Relaxed point defects in Mo7Li5N12 (Pm)

Each is one defect in a periodic cell, named by the atoms that it adds and removes. Nearby atoms may have rearranged, and its site needn't be the most stable one. Unless it was free, the lattice is the bulk crystal's, which may come from another functional.

One N vacancy (Li20Mo28N47), relaxed in r2SCAN:
95
Lattice="-9.9747 0 0.0272 1.6767 8.6537 -5.2033 1.6767 -8.6537 -5.2033" pbc="T T T"
N -5.805 -1.381 -9.061
N -0.806 -1.387 -9.095
N -3.217 -0.006 -9.075
N 1.771 0.006 -9.087
N -5.799 1.391 -9.086
N -0.814 1.382 -9.091
Li -6.554 2.943 -7.778
Li 0.69 4.327 -7.759
Li -4.109 -4.327 -7.669
Li 0.826 -4.327 -7.689
Li -1.638 -3.057 -7.725
Li -6.646 -3.036 -7.701
Li -4.134 -1.655 -7.71
Li 0.84 -1.653 -7.74
Mo -1.622 0.006 -7.662
Li -4.136 1.655 -7.723
Li 0.858 1.66 -7.743
Li -1.668 3.048 -7.73
Li -4.132 4.327 -7.694
Mo -6.617 -0.001 -7.644
N -7.45 -1.424 -6.491
N -2.458 -1.424 -6.5
N -4.987 0.015 -6.461
N 0.005 -0.006 -6.479
N -2.459 1.434 -6.503
N -7.448 1.46 -6.474
N -4.992 -5.762 -6.403
N -0.003 -5.765 -6.412
N -7.495 -4.327 -6.406
N -2.51 -4.327 -6.41
N -4.992 -2.892 -6.403
N -0.003 -2.888 -6.412
N -5.004 2.913 -6.391
N 0.033 2.898 -6.412
N -2.484 4.327 -6.411
N -5.004 5.741 -6.391
N 0.033 5.756 -6.412
Mo -5.772 -7.185 -5.162
Mo -0.784 -7.181 -5.169
Mo -3.331 -5.764 -5.19
Mo 1.656 -5.761 -5.212
Mo -5.836 -4.327 -5.159
Mo -0.847 -4.327 -5.177
Mo -3.331 -2.89 -5.19
Mo 1.656 -2.892 -5.212
Mo -5.772 -1.468 -5.162
Mo -0.784 -1.473 -5.169
Mo -8.288 -0.003 -5.201
Mo -3.3 0.006 -5.215
Mo -0.787 1.458 -5.179
Mo -3.31 2.896 -5.193
Mo 1.637 2.864 -5.187
Mo -0.814 4.327 -5.168
Mo -3.31 5.758 -5.193
Mo 1.637 5.79 -5.187
Mo -0.787 7.195 -5.179
Mo -5.779 1.481 -5.146
Mo -5.786 4.327 -5.142
Mo -5.779 7.173 -5.146
N -7.485 4.327 -4.048
N -4.973 -5.778 -3.935
N 0.021 -5.768 -3.94
N -7.503 -4.327 -3.93
N -2.51 -4.327 -3.947
N -4.973 -2.875 -3.935
N 0.021 -2.886 -3.94
N -7.476 -1.391 -3.882
N -2.491 -1.382 -3.888
N -4.893 0.006 -3.872
N 0.094 -0.006 -3.884
N -7.482 1.381 -3.857
N -2.483 1.387 -3.892
N -4.957 2.892 -3.921
N 0.036 2.865 -3.935
N -2.484 4.327 -3.948
N -4.957 5.762 -3.921
N 0.036 5.789 -3.935
Li -8.23 -2.943 -2.575
Li -3.345 -3.048 -2.527
Li -5.812 -1.655 -2.52
Li -0.819 -1.66 -2.539
Mo -3.299 -0.006 -2.459
Li -5.811 1.655 -2.507
Li -0.837 1.653 -2.537
Li -8.322 3.036 -2.498
Li -3.315 3.057 -2.521
Mo -8.294 0.001 -2.441
N -9.124 -1.46 -1.271
N -4.136 -1.434 -1.3
N -6.664 -0.015 -1.257
N -1.672 0.006 -1.276
N -9.126 1.424 -1.287
N -4.135 1.424 -1.297
Mo -9.965 0.003 0.002
Mo -4.977 -0.006 -0.011
